Relaxed surfaces of GeRu3O8 (Immm)

Miller indices refer to the conventional cell with roughly a = 6.0 Å, b = 6.4 Å, c = 6.3 Å. A slab's termination, or an adsorbate's site, needn't be the most stable one. Unless it was free, the lattice is the bulk crystal's, which may come from another functional.

A (110) slab (6 Ge, 48 O and 18 Ru atoms), relaxed in PBEsol:
72
Lattice="6.3042 0 0 0 8.7854 0 0 0 27.5923" pbc="T T F"
Ge 0 8.564 7.309
O 3.152 0.435 8.105
O 0 4.843 8.147
O 1.24 7.328 8.216
O 5.064 7.328 8.216
O 1.802 2.818 8.342
O 4.502 2.818 8.342
Ru 3.152 7.385 8.41
Ru 0 3.017 8.454
O 0 0.974 8.706
O 3.152 5.539 8.755
Ru 3.152 1.892 9.259
Ru 0 6.249 9.309
O 3.152 7.241 10.3
O 0 2.817 10.369
O 1.95 0.905 10.54
O 4.354 0.905 10.54
O 1.199 5.275 10.54
O 5.106 5.275 10.54
O 3.152 3.313 10.65
Ru 3.152 5.244 10.581
O 0 7.68 10.632
Ru 0 0.843 10.655
Ge 3.152 0.08 11.662
Ge 0 4.426 11.672
O 3.152 5.374 12.528
O 0 1.005 12.586
Ru 3.152 3.416 12.616
Ru 0 7.838 12.579
O 1.945 7.821 12.613
O 4.359 7.821 12.613
O 1.213 3.426 12.672
O 5.091 3.426 12.672
O 3.152 1.464 12.997
O 0 5.878 12.965
Ru 0 2.397 13.832
Ru 3.152 6.779 13.76
O 3.152 3.299 14.627
O 0 7.713 14.595
O 1.939 5.751 14.92
O 4.365 5.751 14.92
Ru 3.152 1.338 15.013
O 1.207 1.355 14.979
O 5.097 1.355 14.979
Ru 0 5.761 14.976
O 3.152 8.171 15.006
O 0 3.802 15.065
Ge 0 0.311 15.93
Ge 3.152 4.75 15.92
O 0 5.864 16.943
Ru 3.152 8.333 16.937
O 3.152 1.496 16.96
Ru 0 3.932 17.011
O 1.953 3.901 17.052
O 4.351 3.901 17.052
O 1.202 8.271 17.052
O 5.103 8.271 17.052
O 3.152 6.359 17.224
O 0 1.936 17.292
Ru 3.152 2.928 18.284
Ru 0 7.284 18.334
O 0 3.638 18.837
O 3.152 8.202 18.886
Ru 3.152 6.16 19.138
Ru 0 1.791 19.182
O 1.35 6.358 19.25
O 4.954 6.358 19.25
O 1.912 1.849 19.377
O 4.392 1.849 19.377
O 3.152 4.333 19.445
O 0 8.742 19.487
Ge 3.152 0.613 20.283

A (010) slab (4 Ge, 32 O and 12 Ru atoms), relaxed in PBEsol:
48
Lattice="6.1194 0 0 0 6.3042 0 0 0 26.3532" pbc="T T F"
O 0 3.152 7.103
O 3.06 3.152 7.327
O 1.482 1.18 8.344
O 4.637 1.18 8.344
Ru 1.474 3.152 8.324
Ru 4.646 3.152 8.324
O 1.482 5.124 8.344
O 4.637 5.124 8.344
Ge 0 0 8.616
Ru 3.06 0 8.56
O 0 3.152 9.649
O 3.06 3.152 9.631
O 0 0 10.41
O 3.06 0 10.423
Ge 3.06 3.152 11.519
O 1.558 1.939 11.58
O 4.561 1.939 11.58
Ru 0 3.152 11.564
O 1.558 4.365 11.58
O 4.561 4.365 11.58
Ru 1.54 0 11.655
Ru 4.58 0 11.655
O 0 0 12.893
O 3.06 0 12.872
O 0 3.152 13.481
O 3.06 3.152 13.46
Ru 1.52 3.152 14.698
Ru 4.599 3.152 14.698
Ge 0 0 14.834
Ru 3.06 0 14.789
O 1.502 1.213 14.773
O 4.618 1.213 14.773
O 1.502 5.091 14.773
O 4.618 5.091 14.773
O 0 3.152 15.931
O 3.06 3.152 15.943
O 0 0 16.723
O 3.06 0 16.704
Ge 3.06 3.152 17.738
Ru 0 3.152 17.793
Ru 1.586 0 18.029
Ru 4.533 0 18.029
O 1.578 1.972 18.01
O 4.542 1.972 18.01
O 1.578 4.332 18.01
O 4.542 4.332 18.01
O 0 0 19.026
O 3.06 0 19.25

A (111) slab (6 Ge, 48 O and 18 Ru atoms), relaxed in PBEsol:
72
Lattice="8.7858 0 0 4.2622 7.6822 0 0 0 25.6283" pbc="T T F"
O 3.218 2.121 7.306
O 10.766 4.386 7.664
O 8.883 1.504 7.82
O 6.127 2.478 7.935
Ru 1.489 2.646 7.989
O 3.818 6.313 8.22
Ru 10.739 6.082 8.4
Ge 4.473 2.51 8.497
O 8.841 6.086 8.569
O 8.673 3.437 8.995
Ru 7.535 1.83 9.127
O 6.194 7.422 9.091
Ru 5.265 5.887 9.233
O 6.51 0.149 9.322
O 4.287 4.061 9.394
O 4.039 1.36 9.84
Ru 2.055 1.321 10.07
Ge 8.572 5.061 10.055
O 10.561 5.211 10.078
O 6.699 4.939 10.242
O 8.899 1.138 10.398
O 6.492 2.248 10.753
O 4.273 6.1 10.882
Ru 5.485 0.57 10.953
Ru 3.215 4.463 11.07
O 2.106 2.85 11.241
O 8.647 6.645 11.208
O 8.471 3.989 11.679
O 1.901 0.141 11.751
Ru 6.522 3.803 11.885
Ge 8.79 0.076 11.951
O 4.578 3.649 12.139
O 11.127 7.563 12.11
O 4.4 0.987 12.562
O 10.931 4.869 12.669
Ru 9.857 3.247 12.837
Ru 7.583 7.021 12.792
O 6.51 5.399 12.96
O 8.779 1.6 13.066
O 6.314 2.705 13.518
O 4.077 6.619 13.49
Ge 4.389 2.511 13.678
Ru 10.919 6.466 13.743
O 2.492 2.445 13.877
O 8.97 6.279 13.949
O 8.794 3.623 14.42
O 6.549 7.419 14.387
Ru 5.44 5.806 14.558
Ru 7.694 2.016 14.676
O 4.382 4.168 14.746
O 6.686 0.339 14.875
O 4.279 1.448 15.23
O 10.742 5.33 15.386
Ru 2.338 1.265 15.558
O 6.879 5.057 15.55
Ge 8.869 5.208 15.574
O 9.139 1.226 15.789
O 4.368 6.207 16.234
O 6.669 2.437 16.306
Ru 3.39 4.382 16.395
Ru 5.644 0.756 16.501
O 2.461 2.847 16.537
O 8.767 6.832 16.634
Ge 8.705 0.076 17.131
O 8.6 4.182 17.059
Ru 6.702 4.187 17.228
O 4.837 3.955 17.409
Ru 7.167 7.622 17.639
O 7.051 0.109 17.694
O 4.295 1.083 17.808
O 6.675 5.882 17.964
O 1.175 0.465 18.322

A (001) slab (4 Ge, 32 O and 12 Ru atoms), relaxed in PBEsol:
48
Lattice="6.1194 0 0 0 6.3037 0 0 0 26.3063" pbc="T T F"
O 1.53 0 7.16
O 4.589 0 7.16
Ge 0 0 8.19
Ru 3.06 0 8.327
O 3.06 1.926 8.36
O 0 1.964 8.353
O 0 4.34 8.353
O 3.06 4.377 8.36
Ru 1.549 3.152 8.543
Ru 4.571 3.152 8.543
O 1.534 0 9.601
O 4.585 0 9.601
O 1.554 3.152 10.405
O 4.565 3.152 10.405
Ru 1.522 0 11.495
Ru 4.598 0 11.495
O 0 1.229 11.542
O 0 5.075 11.542
O 3.06 1.254 11.559
Ru 0 3.152 11.603
O 3.06 5.049 11.559
Ge 3.06 3.152 11.704
O 1.555 3.152 12.838
O 4.565 3.152 12.838
O 1.505 0 13.468
O 4.614 0 13.468
Ge 0 0 14.603
Ru 3.06 0 14.703
O 0 1.898 14.747
O 0 4.406 14.747
O 3.06 1.923 14.764
Ru 1.538 3.152 14.812
Ru 4.581 3.152 14.812
O 3.06 4.381 14.764
O 1.505 0 15.902
O 4.614 0 15.902
O 1.525 3.152 16.705
O 4.594 3.152 16.705
Ru 1.511 0 17.763
Ru 4.608 0 17.763
O 0 1.225 17.946
O 0 5.078 17.946
O 3.06 1.188 17.953
Ru 0 3.152 17.979
O 3.06 5.116 17.953
Ge 3.06 3.152 18.116
O 1.529 3.152 19.147
O 4.59 3.152 19.147

A (211) slab (5 Ge, 40 O and 15 Ru atoms), relaxed in PBEsol:
60
Lattice="5.4066 0 0 -0.0006 8.9151 0 0 0 26.1046" pbc="T T F"
O 0.455 0.898 7.248
O 3.079 1.26 7.282
O 0.412 5.38 7.305
O 3.106 5.749 7.286
Ru 4.605 2.042 8.039
Ru 1.908 4.556 8.041
Ru 4.6 6.565 7.986
Ge 1.884 0.139 8.157
O 0.836 7.595 8.709
O 0.789 3.108 8.766
O 3.516 3.552 8.802
O 3.502 8.018 8.751
O 2.084 0.868 9.822
O 4.806 1.364 9.792
O 2.114 5.32 9.788
O 4.796 5.814 9.756
Ru 0.948 2.262 10.537
Ge 3.674 4.399 10.506
Ru 0.977 6.705 10.514
Ru 3.687 8.89 10.538
O 2.55 3.115 11.312
O 5.226 3.614 11.285
O 2.56 7.542 11.29
O 5.282 8.054 11.317
O 3.818 5.317 12.235
O 3.843 0.848 12.311
O 1.099 1.373 12.309
O 1.117 5.818 12.27
Ru 2.695 6.683 13.027
Ge 0 0 13.052
Ru 2.711 2.232 13.078
Ru 0 4.458 13.052
O 4.289 3.097 13.834
O 4.307 7.542 13.796
O 1.563 8.067 13.794
O 1.588 3.599 13.87
O 0.124 0.861 14.787
O 2.846 1.374 14.815
O 0.18 5.301 14.82
O 2.856 5.8 14.793
Ru 1.719 0.025 15.567
Ru 4.429 2.21 15.591
Ge 1.732 4.516 15.598
Ru 4.458 6.654 15.567
O 0.61 3.101 16.348
O 3.292 3.595 16.317
O 0.6 7.551 16.313
O 3.322 8.047 16.283
O 1.89 5.363 17.303
O 4.617 5.807 17.339
O 1.904 0.897 17.354
O 4.57 1.32 17.395
Ge 3.522 8.776 17.948
Ru 0.806 2.35 18.118
Ru 3.498 4.359 18.063
Ru 0.801 6.873 18.066
O 2.3 3.166 18.819
O 4.994 3.535 18.799
O 2.327 7.655 18.823
O 4.951 8.018 18.857

A (130) slab (6 Ge, 48 O and 18 Ru atoms), relaxed in PBEsol with the first 27 atoms held:
72
Lattice="6.3042 0 0 3.1521 9.7051 0 0 0 26.7" pbc="T T F"
O 6.304 6.409 11.185
Ge 0 0 11.363
O 3.152 3.296 11.541
O 4.367 8.283 11.851
Ru 6.304 8.269 11.856
O 8.241 8.283 11.851
O 6.304 3.519 12.19
Ru 3.152 6.811 12.356
O 3.152 0.398 12.523
O 1.937 5.339 12.862
O 4.367 5.339 12.862
Ru 6.304 5.353 12.857
O 6.304 0.621 13.172
Ge 3.152 3.917 13.35
O 6.304 7.214 13.528
O 1.937 2.496 13.838
O 4.367 2.496 13.838
Ru 6.304 2.482 13.843
O 3.152 7.436 14.177
Ru 3.152 1.024 14.344
O 6.304 4.316 14.51
Ru 3.152 9.27 14.844
O 5.089 9.257 14.849
O 7.519 9.257 14.849
O 3.152 4.539 15.159
Ge 6.304 7.835 15.337
O 6.304 1.426 15.515
Ge 3.152 1.774 7.448
O 3.152 8.165 7.412
O 1.933 0.272 7.888
O 4.371 0.272 7.888
Ru 6.304 0.259 7.996
O 3.152 5.211 7.999
Ru 6.304 8.564 8.506
O 6.304 2.032 8.604
Ru 3.152 6.922 8.799
O 5.123 6.999 8.758
O 7.485 6.999 8.758
O 3.152 2.495 9.183
Ge 6.304 5.758 9.516
O 3.152 8.917 9.603
O 5.111 4.339 9.743
O 7.497 4.339 9.743
Ru 3.152 4.409 9.762
O 6.304 9.309 10.22
Ru 6.304 2.843 10.276
O 3.152 6.171 10.587
O 1.209 1.405 10.87
O 5.095 1.405 10.87
Ru 3.152 1.453 10.872
O 5.099 6.428 15.808
O 7.509 6.428 15.808
Ru 3.152 6.358 15.861
O 3.152 1.684 16.122
Ru 6.304 4.992 16.432
O 3.152 8.224 16.494
O 1.181 3.492 16.967
Ru 3.152 3.462 16.964
O 5.123 3.492 16.967
O 6.304 8.645 17.087
Ge 6.304 2.059 17.186
O 3.152 5.279 17.394
O 1.183 0.829 17.92
O 5.122 0.829 17.92
Ru 3.152 0.914 17.899
O 6.304 5.854 18.046
Ru 3.152 8.916 18.265
O 3.152 2.642 18.697
Ru 6.304 7.629 18.713
O 4.473 7.747 18.813
O 8.136 7.747 18.813
O 6.304 9.466 19.344

A (011) slab (3 Ge, 24 O and 9 Ru atoms), relaxed in PBEsol with the first 16 atoms held:
36
Lattice="5.4066 0 0 -1.9436 5.0452 0 0 0 27.299" pbc="T T F"
O 2.847 1.757 11.174
O -0.821 4.275 11.165
O 0.173 1.769 11.668
O 1.874 4.248 11.668
Ru 0 0 12.527
Ge 1.732 2.522 12.527
O 1.589 0.797 13.386
O 3.291 3.276 13.386
O 4.285 0.77 13.888
O 0.617 3.288 13.879
Ru 2.711 0.01 14.755
Ru 4.429 2.512 14.755
O 2.854 1.752 15.623
O -0.828 4.279 15.631
O 0.143 1.725 16.125
O 1.905 4.292 16.125
O 0.324 1.645 7.097
O 2.045 4.152 7.097
Ge 5.272 0.093 7.988
Ru 1.695 2.548 8.13
O 1.629 0.744 8.891
O 3.354 3.258 8.891
O 4.311 0.752 9.412
O 0.616 3.288 9.443
Ru 2.697 0.004 10.286
Ru 4.429 2.527 10.286
Ge 5.388 0.012 16.938
Ru 1.752 2.508 16.997
O 1.569 0.742 17.837
O 3.335 3.315 17.837
O 4.377 0.707 18.376
O 0.683 3.242 18.399
Ru 2.663 0.008 19.206
Ru 4.413 2.558 19.206
O 3.113 1.574 20.147
O -0.632 4.145 20.157

A (110) slab (3 Ge, 24 O and 9 Ru atoms), relaxed in PBEsol with the first 12 atoms held:
36
Lattice="5.4066 0 0 1.7312 5.1219 0 0 0 26.7379" pbc="T T F"
O 2.854 2.048 11.601
O 5.549 1.598 11.825
Ru 4.428 3.177 11.835
O 3.29 4.745 11.825
O 6.023 4.322 12.079
Ru 1.732 1.243 12.942
O 4.578 3.285 13.805
Ru 6.173 4.43 14.048
O 3.321 0.887 14.059
O 1.904 2.862 14.059
O 0.609 0.437 14.283
Ge 3.463 2.485 15.137
O 6.817 4.892 7.294
O 5.642 2.416 7.485
O 4.095 4.572 7.485
Ru 1.172 0.841 7.577
O 2.713 1.947 7.896
Ru 5.626 4.037 8.413
O 1.299 0.932 9.492
O 4.027 0.488 9.672
Ru 2.949 2.116 9.692
O 1.752 3.659 9.672
O 4.502 3.23 9.83
Ge 0.046 0.033 10.769
O 6.288 4.512 15.999
Ru 0.735 0.527 16.221
O 4.996 2.094 16.226
O 3.584 4.062 16.226
O 2.312 1.659 16.462
Ru 5.142 3.689 17.397
O 0.885 0.635 18.197
Ru 2.531 1.816 18.38
O 3.57 0.203 18.5
O 1.335 3.317 18.5
O 4.001 2.871 18.594
Ge 6.96 4.995 19.499

A (101) slab (3 Ge, 24 O and 9 Ru atoms), relaxed in PBEsol with the first 12 atoms held:
36
Lattice="5.4066 0 0 -1.7318 5.1217 0 0 0 26.7742" pbc="T T F"
O 2.086 2.383 11.601
Ru 3.675 1.242 11.872
O -0.609 2.807 11.872
O 0.821 4.8 11.872
O 5.264 0.102 12.142
Ru 0.965 3.187 12.961
O 3.848 1.119 13.835
Ge 0 0 14.067
O 1.115 1.554 14.067
O 2.56 3.567 14.067
O -0.173 4.003 14.299
Ru 2.71 1.935 15.173
O -1.231 4.762 7.383
O 1.441 5.09 7.55
O -0.685 2.128 7.55
Ru 0.28 3.68 7.635
O 1.845 2.557 7.834
Ru 4.695 0.512 8.431
O 0.391 3.599 9.538
Ge 2.028 2.425 9.622
O 0.793 0.927 9.699
O 3.052 4.075 9.7
O 3.535 1.344 9.896
Ru -0.774 4.435 10.789
O -1.677 5.059 16.002
O 4.296 2.302 16.231
Ru -0.073 3.936 16.302
O 2.777 0.4 16.382
O 1.573 2.782 16.471
Ru 4.347 0.812 17.498
Ge 1.647 2.404 18.231
O 0.299 3.645 18.265
Ru 3.967 4.193 18.621
O 0.616 1.067 18.713
O 3.344 2.222 18.717
O 2.26 4.639 18.99

A (321) slab (7 Ge, 56 O and 21 Ru atoms), relaxed in PBEsol with the first 31 atoms held:
84
Lattice="5.4066 0 0 1.7306 13.6086 0 0 0 26.3543" pbc="T T F"
Ru 4.427 11.417 11.102
O 2.846 6.035 11.348
O 5.579 5.553 11.452
Ru 1.731 9.228 11.525
O 3.29 12.904 11.598
O 6.022 12.421 11.701
Ru 4.441 7.04 11.947
O 5.549 1.164 12.235
O 2.854 1.663 12.168
Ge 1.731 4.848 12.351
O 6.015 8.033 12.534
O 3.32 8.532 12.467
Ru 4.428 2.656 12.754
O 4.578 10.883 13
O 1.903 10.401 13.104
Ru 1.732 0.468 13.177
O 3.29 4.143 13.25
O 0.616 3.661 13.354
Ru 6.172 11.888 13.6
O 4.585 6.511 13.82
O 1.874 6.012 13.887
Ge 3.462 9.696 14.003
O 5.051 13.38 14.12
O 2.34 12.881 14.187
Ru 6.159 7.504 14.407
O 4.578 2.123 14.653
O 1.904 1.64 14.757
Ru 3.463 5.316 14.83
O 5.021 8.991 14.903
O 2.347 8.509 15.006
Ru 0.766 3.127 15.253
O 4.828 0.668 7.268
O 2.142 0.28 7.375
Ge 3.642 3.839 7.42
Ru 0.926 1.564 7.833
O 3.877 9.458 8.111
O 6.527 9.86 8.071
O 5.281 3.189 8.24
Ru 5.375 13.235 8.248
O 2.53 2.719 8.404
Ru 2.654 10.784 8.692
O 3.851 5.137 8.888
O 1.198 5.578 8.991
Ge 5.322 8.943 9.117
O 4.252 11.927 9.204
O 6.977 12.399 9.172
Ru 2.66 6.552 9.486
O 1.117 1.178 9.715
O 3.845 0.708 9.82
Ru 5.446 4.417 9.811
O 4.335 7.586 9.976
O 1.575 8.055 9.958
Ru 2.709 2.197 10.296
O 2.868 10.425 10.532
O 5.548 9.942 10.636
Ge 1.741 13.543 10.701
O 1.598 3.685 10.818
O 4.306 3.198 10.878
O 3.59 10.839 15.54
O 6.273 11.335 15.497
Ge 3.446 1.011 15.656
O 5.04 4.593 15.717
O 2.317 4.128 15.82
Ru 2.433 12.315 16.055
O 6.283 6.904 16.337
O 3.608 6.514 16.403
O 4.986 0.249 16.506
Ru 5.156 10.121 16.606
O 4.038 13.411 16.628
Ru 2.505 8.047 16.876
O 0.91 2.594 17.145
O 3.607 2.176 17.168
Ge 5.249 5.623 17.218
O 1.275 9.289 17.311
O 3.992 8.921 17.463
Ru 2.514 3.774 17.664
O 2.648 11.972 17.856
O 5.134 11.351 18.003
Ru 5.199 1.307 18.106
O 4.031 4.696 18.269
O 1.258 5.052 18.25
Ru 4.199 12.88 18.479
O 3.978 0.261 18.973
O 1.284 0.643 18.976

A (143) slab (9 Ge, 72 O and 27 Ru atoms), relaxed in PBEsol with the first 44 atoms held:
108
Lattice="5.4066 0 0 -1.3071 18.2123 0 0 0 26.2867" pbc="T T F"
Ru 2.922 7.874 10.961
O -0.397 11.288 10.994
O 5.264 1.883 11.061
Ru 0.424 15.766 11.268
O 2.553 2.032 11.541
O 2.298 11.437 11.475
Ru 4.64 5.447 11.574
O 1.328 8.84 11.621
O 0.252 17.692 11.668
Ge 2.156 13.321 11.885
O 4.06 8.949 12.103
O 2.984 17.801 12.149
Ru 0.979 2.982 12.196
O 3.066 6.397 12.229
O 2.014 15.204 12.296
Ru 3.887 10.875 12.503
O 0.355 6.545 12.709
Ru 2.697 0.555 12.809
O -0.698 15.353 12.776
O 4.791 3.948 12.856
O 3.715 12.801 12.903
Ge 0.212 8.429 13.12
O 2.116 4.057 13.338
O 1.041 12.909 13.384
Ru 3.135 16.303 13.431
O 1.123 1.505 13.464
O 0.07 10.312 13.531
Ru 1.944 5.983 13.737
O 3.818 1.654 13.944
O 2.765 10.461 14.011
Ru -0.554 13.876 14.044
O 1.771 7.909 14.137
O 1.54 17.269 14.091
Ge 3.675 3.537 14.355
O 4.504 8.018 14.619
O -1.134 17.378 14.572
Ru 1.191 11.411 14.666
O 3.279 14.826 14.699
O 3.533 5.42 14.766
Ru 0 1.091 14.972
O 0.822 5.569 15.246
O 0.567 14.974 15.179
Ru 2.909 8.984 15.279
O -0.404 12.377 15.326
O 2.362 0.741 7.281
O 4.219 8.076 7.619
O 2.855 16.505 7.773
Ru 1.036 1.836 7.966
O 0.587 5.499 8.212
O 3.989 11.423 8.242
Ge 4.044 9.691 8.414
O -0.838 14.113 8.524
Ru 1.503 17.576 8.51
O 4.899 2.602 8.573
O 2.178 3.079 8.832
Ru 0.212 7.29 8.863
O 1.153 11.839 9.016
O 1.053 0.268 9.122
Ru 3.209 15.225 9.144
O 0.189 9.22 9.239
Ge 1.821 4.898 9.455
Ru -0.447 12.635 9.583
O 3.831 0.485 9.671
O 2.787 9.382 9.682
O 1.84 6.8 9.798
O 1.54 16.076 9.761
Ru 3.693 2.473 9.948
O -1.142 16.332 10.248
O 3.511 4.405 10.321
O 4.506 6.918 10.292
Ru 1.213 10.421 10.321
O 3.244 13.625 10.334
Ge 5.402 0.037 10.704
O 0.81 4.467 10.893
O 0.585 13.818 10.862
O -0.169 3.02 15.34
Ge 0.423 16.882 15.564
O 2.593 3.1 15.887
Ru 4.662 6.528 15.915
O 1.319 9.924 15.927
O 2.304 12.454 15.925
O 1.638 0.51 16
Ru 2.111 14.389 16.297
O 3.988 10.046 16.443
O 4.359 0.755 16.487
Ru 0.982 4.02 16.517
O 3.05 7.502 16.592
O 1.984 16.376 16.562
Ge 4 11.952 16.772
O 0.314 7.616 17.102
O -0.695 16.624 17.118
O 4.794 5.044 17.166
Ru 2.73 1.601 17.299
Ru 0.234 9.566 17.388
O 3.637 13.787 17.398
O 1.949 5.204 17.62
O 1.146 2.553 17.69
O 0.903 14.297 17.678
Ru 2.907 17.548 17.757
O -0.164 11.367 18.001
Ge 2.014 7.288 18.086
Ru -0.663 15.067 18.24
O 3.653 2.876 18.374
Ru 3.54 4.7 18.475
O 2.733 0.166 18.585
O 1.624 8.988 18.615
O 3.365 16.119 18.911
O 3.18 6.433 19.229

A (134) slab (9 Ge, 72 O and 27 Ru atoms), relaxed in PBEsol with the first 43 atoms held:
108
Lattice="5.4066 0 0 1.3078 18.2119 0 0 0 26.9033" pbc="T T F"
Ru 2.697 0.536 11.257
O 1.874 4.999 11.543
O 2.136 14.393 11.453
Ge 5.195 8.428 11.563
O 3.109 11.857 11.584
O 2.847 2.463 11.674
Ru 2.286 16.321 11.87
O 5.579 2.596 12.149
O 5.804 11.954 12.077
Ru 3.463 5.983 12.181
O 1.347 9.369 12.212
O 1.123 0.011 12.284
Ru 5.948 13.856 12.492
O 4.08 9.502 12.687
O 3.818 0.108 12.778
Ge 1.732 3.537 12.798
O 5.053 6.966 12.819
O 6.098 15.784 12.909
Ru 4.23 11.429 13.104
O 2.341 7.063 13.312
Ru 5.407 1.091 13.416
O 3.291 4.477 13.447
O 3.424 15.916 13.384
O 4.374 13.331 13.519
Ru 2.485 8.964 13.727
O 0.617 4.61 13.922
O 1.662 13.428 14.012
Ge 4.983 16.857 14.033
O 1.589 2.074 14.053
O 2.635 10.892 14.144
Ru 0.767 6.538 14.339
O 4.285 2.171 14.547
O 5.368 11.025 14.619
Ru 3.252 14.411 14.65
O 6.542 17.797 14.682
O 0.911 8.439 14.754
Ru 4.429 4.073 14.961
O 3.606 8.536 15.247
O 3.868 17.93 15.157
Ge 1.52 11.965 15.268
O 4.841 15.394 15.288
O 4.579 6 15.378
Ru 2.711 1.646 15.574
O 2.178 3.757 7.153
O 0.289 1.306 7.739
O 4.548 11.422 7.771
Ge 3.353 4.748 8.134
O 3.678 8.452 8.113
O 4.908 5.566 8.299
O 5.282 17.088 8.369
Ru 1.658 2.402 8.539
Ru 4.173 10.136 8.742
O 2.24 5.979 8.881
Ge 5.26 0.028 9
O 3.567 14.706 8.992
O 3.299 3.267 9.206
Ru 2.512 7.87 9.481
O 0.599 3.459 9.626
O 1.83 12.327 9.587
O 1.605 0.867 9.709
O 2.587 9.804 9.804
Ru 4.948 15.802 9.773
Ru 0.662 5.387 9.944
O 4.315 1.026 10.227
Ge 3.119 13.437 10.246
O 0.824 7.338 10.342
O 5.34 9.865 10.26
O 1.205 16.676 10.33
Ru 4.453 2.945 10.685
O 3.639 7.462 10.907
Ru 1.543 10.942 10.925
O 3.876 16.839 10.862
O 4.558 4.88 11.033
O 4.866 14.24 10.955
O 1.892 6.134 15.874
Ru 5.214 9.511 15.895
O 3.068 12.908 15.932
O 2.162 15.443 15.852
O 2.831 3.563 15.996
Ru 2.331 17.362 16.286
Ge 3.429 7.05 16.44
O 5.853 12.979 16.428
O 5.519 3.685 16.534
O 1.399 10.5 16.526
O 1.081 1.114 16.569
Ru 5.896 14.937 16.774
O 3.807 1.373 17.083
O 5.042 8.008 17.131
O 4.17 10.568 17.083
Ru 1.724 4.592 17.171
Ru 4.168 12.503 17.439
O 6.178 16.78 17.377
O 3.542 17.256 17.644
O 2.469 8.136 17.686
Ge 0.212 2.15 17.785
O 3.333 5.628 17.794
Ru 2.493 10.124 18.041
O 4.634 14.236 17.965
Ru 5.09 18.063 18.209
O 0.684 5.728 18.334
O 1.508 3.187 18.489
Ru 0.753 7.702 18.592
O 2.843 11.88 18.604
O 5.105 0.928 19.048
O 1.17 9.447 19.168
Ru 4.464 5.437 19.336
O 4.828 7.189 19.859
O 4.174 4.202 20.4
